Relaxed surfaces of Mg4NiRh6Bi6 (Im-3m)

Miller indices refer to the conventional cell with roughly a = 8.6 Å. A slab's termination, or an adsorbate's site, needn't be the most stable one. Unless it was free, the lattice is the bulk crystal's, which may come from another functional.

A (111) slab (48 Bi, 32 Mg, 8 Ni and 48 Rh atoms), relaxed in RPBE with the first 66 atoms held:
136
Lattice="12.5096 0 0 0 21.6672 0 0 0 24.674" pbc="T T F"
Bi 4.33 2.5 10.765
Bi 8.18 2.5 10.765
Bi 6.255 5.834 10.765
Bi 1.925 13.334 10.765
Bi 10.585 13.334 10.765
Bi 0 16.667 10.765
Mg 0 0 11.06
Rh 3.127 0 11.06
Mg 6.255 0 11.06
Rh 9.382 0 11.06
Rh 1.564 2.708 11.06
Rh 10.946 2.708 11.06
Mg 3.127 5.417 11.06
Mg 9.382 5.417 11.06
Rh 4.691 8.125 11.06
Rh 7.818 8.125 11.06
Mg 0 10.834 11.06
Rh 3.127 10.834 11.06
Mg 6.255 10.834 11.06
Rh 9.382 10.834 11.06
Rh 4.691 13.542 11.06
Rh 7.818 13.542 11.06
Mg 3.127 16.25 11.06
Mg 9.382 16.25 11.06
Rh 1.564 18.959 11.06
Rh 10.946 18.959 11.06
Bi 0 5 11.355
Bi 1.925 8.334 11.355
Bi 10.585 8.334 11.355
Bi 6.255 15.833 11.355
Bi 4.33 19.167 11.355
Bi 8.18 19.167 11.355
Ni 6.255 3.611 12.337
Ni 0 14.445 12.337
Bi 0 2.223 13.319
Bi 4.33 9.722 13.319
Bi 8.18 9.722 13.319
Bi 6.255 13.056 13.319
Bi 1.925 20.556 13.319
Bi 10.585 20.556 13.319
Mg 3.127 1.806 13.614
Mg 9.382 1.806 13.614
Rh 1.564 4.514 13.614
Rh 10.946 4.514 13.614
Mg 0 7.222 13.614
Rh 3.127 7.222 13.614
Mg 6.255 7.222 13.614
Rh 9.382 7.222 13.614
Rh 1.564 9.931 13.614
Rh 10.946 9.931 13.614
Mg 3.127 12.639 13.614
Mg 9.382 12.639 13.614
Rh 4.691 15.348 13.614
Rh 7.818 15.348 13.614
Mg 0 18.056 13.614
Rh 3.127 18.056 13.614
Mg 6.255 18.056 13.614
Rh 9.382 18.056 13.614
Rh 4.691 20.764 13.614
Rh 7.818 20.764 13.614
Bi 6.255 1.389 13.909
Bi 4.33 4.722 13.909
Bi 8.18 4.722 13.909
Bi 0 12.222 13.909
Bi 1.925 15.556 13.909
Bi 10.585 15.556 13.909
Bi 1.936 6.121 7.995
Bi 10.573 6.121 7.995
Bi 0 9.484 7.988
Bi 4.324 16.931 7.999
Bi 8.186 16.931 7.999
Bi 6.255 20.251 8.018
Ni 0 21.651 8.178
Mg 6.255 3.662 8.299
Mg 0 14.412 8.298
Bi 2.155 1.262 8.507
Bi 10.354 1.262 8.507
Bi 0 19.149 8.502
Bi 6.255 8.522 8.606
Bi 4.235 11.987 8.6
Bi 8.274 11.987 8.6
Rh 4.541 6.317 8.744
Rh 7.968 6.317 8.744
Rh 1.459 11.632 8.746
Rh 11.051 11.632 8.746
Rh 3.204 14.574 8.745
Rh 9.306 14.574 8.745
Rh 1.736 17.039 8.748
Rh 10.774 17.039 8.748
Rh 4.836 0.766 8.751
Rh 7.673 0.766 8.751
Mg 0 3.455 8.83
Rh 3.126 3.82 8.751
Rh 9.383 3.82 8.751
Mg 3.194 9.068 8.808
Mg 9.315 9.068 8.808
Mg 6.255 14.355 8.81
Mg 2.968 19.961 8.832
Mg 9.542 19.961 8.832
Ni 0 7.235 9.666
Ni 6.255 18.039 9.682
Ni 0 0.017 14.992
Ni 6.255 10.821 15.008
Mg 6.255 14.601 15.844
Mg 3.287 19.762 15.842
Mg 9.222 19.762 15.842
Rh 4.519 1.017 15.926
Rh 7.99 1.017 15.926
Rh 3.051 3.482 15.929
Rh 9.459 3.482 15.929
Mg 0 3.701 15.864
Rh 4.796 6.424 15.928
Rh 7.714 6.424 15.928
Mg 3.06 8.988 15.866
Mg 9.449 8.988 15.866
Rh 1.713 11.739 15.93
Rh 10.796 11.739 15.93
Rh 3.128 14.236 15.923
Rh 9.381 14.236 15.923
Rh 1.418 17.29 15.923
Rh 11.091 17.29 15.923
Bi 2.019 6.069 16.074
Bi 10.49 6.069 16.074
Bi 0 9.534 16.068
Bi 4.1 16.794 16.167
Bi 8.41 16.794 16.167
Bi 6.255 20.574 16.172
Mg 6.255 3.644 16.376
Mg 0 14.394 16.375
Ni 6.255 18.072 16.496
Bi 1.931 1.125 16.675
Bi 10.579 1.125 16.675
Bi 6.255 8.572 16.686
Bi 4.318 11.935 16.679
Bi 8.191 11.935 16.679
Bi 0 19.472 16.656

A (111) slab with S added as an adsorbate (48 Bi, 32 Mg, 8 Ni, 48 Rh and 1 S atoms), relaxed in RPBE with the first 69 atoms held:
137
Lattice="12.5096 0 0 0 21.6672 0 0 0 24.674" pbc="T T F"
Bi 1.936 6.121 6.745
Bi 10.573 6.121 6.745
Bi 0 9.484 6.738
Bi 4.324 16.931 6.749
Bi 8.186 16.931 6.749
Bi 6.255 20.251 6.768
Ni 0 21.651 6.928
Mg 6.255 3.662 7.049
Mg 0 14.412 7.048
Bi 2.155 1.262 7.257
Bi 10.354 1.262 7.257
Bi 0 19.149 7.252
Bi 6.255 8.522 7.356
Bi 4.235 11.987 7.35
Bi 8.274 11.987 7.35
Rh 4.836 0.766 7.501
Rh 7.673 0.766 7.501
Rh 3.126 3.82 7.501
Rh 9.383 3.82 7.501
Rh 4.541 6.317 7.494
Rh 7.968 6.317 7.494
Rh 1.459 11.632 7.496
Rh 11.051 11.632 7.496
Rh 3.204 14.574 7.495
Rh 9.306 14.574 7.495
Rh 1.736 17.039 7.498
Rh 10.774 17.039 7.498
Mg 0 3.455 7.58
Mg 3.194 9.068 7.558
Mg 9.315 9.068 7.558
Mg 6.255 14.355 7.56
Mg 2.968 19.961 7.582
Mg 9.542 19.961 7.582
Ni 0 7.235 8.416
Ni 6.255 18.039 8.432
Bi 4.33 2.5 9.515
Bi 8.18 2.5 9.515
Bi 6.255 5.834 9.515
Bi 1.925 13.334 9.515
Bi 10.585 13.334 9.515
Bi 0 16.667 9.515
Mg 0 0 9.81
Rh 3.127 0 9.81
Mg 6.255 0 9.81
Rh 9.382 0 9.81
Rh 1.564 2.708 9.81
Rh 10.946 2.708 9.81
Mg 3.127 5.417 9.81
Mg 9.382 5.417 9.81
Rh 4.691 8.125 9.81
Rh 7.818 8.125 9.81
Mg 0 10.834 9.81
Rh 3.127 10.834 9.81
Mg 6.255 10.834 9.81
Rh 9.382 10.834 9.81
Rh 4.691 13.542 9.81
Rh 7.818 13.542 9.81
Mg 3.127 16.25 9.81
Mg 9.382 16.25 9.81
Rh 1.564 18.959 9.81
Rh 10.946 18.959 9.81
Bi 0 5 10.105
Bi 1.925 8.334 10.105
Bi 10.585 8.334 10.105
Bi 6.255 15.833 10.105
Bi 4.33 19.167 10.105
Bi 8.18 19.167 10.105
Ni 6.255 3.611 11.087
Ni 0 14.445 11.087
Bi 0 2.21 12.015
Bi 4.357 9.727 12.027
Bi 8.152 9.727 12.027
Bi 6.255 13.051 12.037
Bi 1.918 20.577 12.038
Bi 10.591 20.577 12.038
Rh 1.486 9.87 12.345
Rh 11.024 9.87 12.345
Rh 3.19 18.008 12.344
Rh 9.32 18.008 12.344
Mg 3.016 1.808 12.379
Mg 9.493 1.808 12.379
Rh 1.551 4.626 12.352
Rh 10.959 4.626 12.352
Rh 3.095 7.195 12.361
Rh 9.415 7.195 12.361
Mg 3.217 12.567 12.385
Mg 9.292 12.567 12.385
Rh 4.694 15.435 12.366
Rh 7.816 15.435 12.366
Mg 0 18.176 12.378
Rh 4.783 20.677 12.354
Rh 7.727 20.677 12.354
Mg 6.255 7.332 12.478
Bi 6.255 1.381 12.561
Mg 0 7.217 12.592
Bi 0 12.233 12.626
Bi 1.904 15.544 12.564
Bi 10.605 15.544 12.564
Bi 4.343 4.733 12.671
Bi 8.167 4.733 12.671
Mg 6.255 18.036 12.742
Ni 6.255 10.861 13.723
Ni 0 21.663 13.744
Mg 3.279 19.727 14.546
Mg 9.231 19.727 14.546
Rh 4.494 0.94 14.591
Rh 8.016 0.94 14.591
Rh 2.983 3.437 14.639
Rh 9.527 3.437 14.639
Mg 0 3.669 14.557
Mg 3.063 9.011 14.567
Mg 9.447 9.011 14.567
Rh 1.736 11.717 14.631
Rh 10.774 11.717 14.631
Rh 3.056 14.24 14.615
Rh 9.453 14.24 14.615
Mg 6.255 14.612 14.554
Rh 1.405 17.237 14.619
Rh 11.105 17.237 14.619
Rh 4.771 6.491 14.742
Rh 7.738 6.491 14.742
Bi 2.036 6.059 14.868
Bi 10.474 6.059 14.868
Bi 0 9.552 14.87
Bi 4.08 16.766 14.965
Bi 8.43 16.766 14.965
Bi 6.255 20.545 14.977
Mg 0 14.491 15.074
Mg 6.255 3.051 15.303
Bi 1.938 1.074 15.444
Bi 10.571 1.074 15.444
Bi 4.322 11.978 15.447
Bi 8.188 11.978 15.447
Bi 0 19.422 15.434
Bi 6.255 8.753 15.51
Ni 6.255 18.023 15.454
S 6.255 5.402 16.137

A (111) slab (48 Bi, 32 Mg, 8 Ni and 48 Rh atoms), relaxed in RPBE with the first 69 atoms held:
136
Lattice="12.5096 0 0 0 21.6672 0 0 0 24.674" pbc="T T F"
Bi 1.936 6.121 6.745
Bi 10.573 6.121 6.745
Bi 0 9.484 6.738
Bi 4.324 16.931 6.749
Bi 8.186 16.931 6.749
Bi 6.255 20.251 6.768
Ni 0 21.651 6.928
Mg 6.255 3.662 7.049
Mg 0 14.412 7.048
Bi 2.155 1.262 7.257
Bi 10.354 1.262 7.257
Bi 0 19.149 7.252
Bi 6.255 8.522 7.356
Bi 4.235 11.987 7.35
Bi 8.274 11.987 7.35
Rh 4.836 0.766 7.501
Rh 7.673 0.766 7.501
Rh 3.126 3.82 7.501
Rh 9.383 3.82 7.501
Rh 4.541 6.317 7.494
Rh 7.968 6.317 7.494
Rh 1.459 11.632 7.496
Rh 11.051 11.632 7.496
Rh 3.204 14.574 7.495
Rh 9.306 14.574 7.495
Rh 1.736 17.039 7.498
Rh 10.774 17.039 7.498
Mg 0 3.455 7.58
Mg 3.194 9.068 7.558
Mg 9.315 9.068 7.558
Mg 6.255 14.355 7.56
Mg 2.968 19.961 7.582
Mg 9.542 19.961 7.582
Ni 0 7.235 8.416
Ni 6.255 18.039 8.432
Bi 4.33 2.5 9.515
Bi 8.18 2.5 9.515
Bi 6.255 5.834 9.515
Bi 1.925 13.334 9.515
Bi 10.585 13.334 9.515
Bi 0 16.667 9.515
Mg 0 0 9.81
Rh 3.127 0 9.81
Mg 6.255 0 9.81
Rh 9.382 0 9.81
Rh 1.564 2.708 9.81
Rh 10.946 2.708 9.81
Mg 3.127 5.417 9.81
Mg 9.382 5.417 9.81
Rh 4.691 8.125 9.81
Rh 7.818 8.125 9.81
Mg 0 10.834 9.81
Rh 3.127 10.834 9.81
Mg 6.255 10.834 9.81
Rh 9.382 10.834 9.81
Rh 4.691 13.542 9.81
Rh 7.818 13.542 9.81
Mg 3.127 16.25 9.81
Mg 9.382 16.25 9.81
Rh 1.564 18.959 9.81
Rh 10.946 18.959 9.81
Bi 0 5 10.105
Bi 1.925 8.334 10.105
Bi 10.585 8.334 10.105
Bi 6.255 15.833 10.105
Bi 4.33 19.167 10.105
Bi 8.18 19.167 10.105
Ni 6.255 3.611 11.087
Ni 0 14.445 11.087
Bi 0 2.211 12.022
Bi 4.351 9.734 12.028
Bi 8.158 9.734 12.028
Bi 6.255 13.039 12.044
Bi 1.915 20.573 12.037
Bi 10.594 20.573 12.037
Mg 3.03 1.776 12.391
Mg 9.479 1.776 12.391
Rh 1.536 4.624 12.38
Rh 10.974 4.624 12.38
Rh 3.054 7.191 12.355
Rh 9.455 7.191 12.355
Mg 6.255 7.325 12.394
Rh 1.49 9.868 12.354
Rh 11.019 9.868 12.354
Mg 3.212 12.583 12.39
Mg 9.298 12.583 12.39
Rh 4.69 15.43 12.368
Rh 7.819 15.43 12.368
Rh 3.201 18.012 12.35
Rh 9.308 18.012 12.35
Mg 0 18.178 12.371
Rh 4.769 20.712 12.367
Rh 7.74 20.712 12.367
Bi 6.255 1.406 12.557
Bi 4.334 4.714 12.598
Bi 8.175 4.714 12.598
Mg 0 7.212 12.614
Bi 0 12.223 12.603
Bi 1.898 15.553 12.578
Bi 10.611 15.553 12.578
Mg 6.255 18.045 12.74
Ni 0 0.022 13.747
Ni 6.255 10.832 13.768
Rh 4.564 1.023 14.619
Rh 7.946 1.023 14.619
Rh 3.088 3.472 14.638
Rh 9.422 3.472 14.638
Mg 0 3.686 14.571
Rh 4.806 6.418 14.628
Rh 7.703 6.418 14.628
Mg 3.061 8.98 14.563
Mg 9.449 8.98 14.563
Rh 1.707 11.733 14.635
Rh 10.802 11.733 14.635
Rh 3.06 14.248 14.627
Rh 9.45 14.248 14.627
Mg 6.255 14.61 14.556
Rh 1.41 17.27 14.619
Rh 11.1 17.27 14.619
Mg 3.275 19.741 14.55
Mg 9.234 19.741 14.55
Bi 2.057 6.037 14.891
Bi 10.453 6.037 14.891
Bi 0 9.551 14.873
Bi 4.083 16.773 14.968
Bi 8.426 16.773 14.968
Bi 6.255 20.553 14.951
Mg 6.255 3.615 15.071
Mg 0 14.382 15.075
Bi 1.97 1.113 15.421
Bi 10.539 1.113 15.421
Bi 6.255 8.564 15.446
Bi 4.299 11.968 15.437
Bi 8.211 11.968 15.437
Bi 0 19.452 15.427
Ni 6.255 18.041 15.457
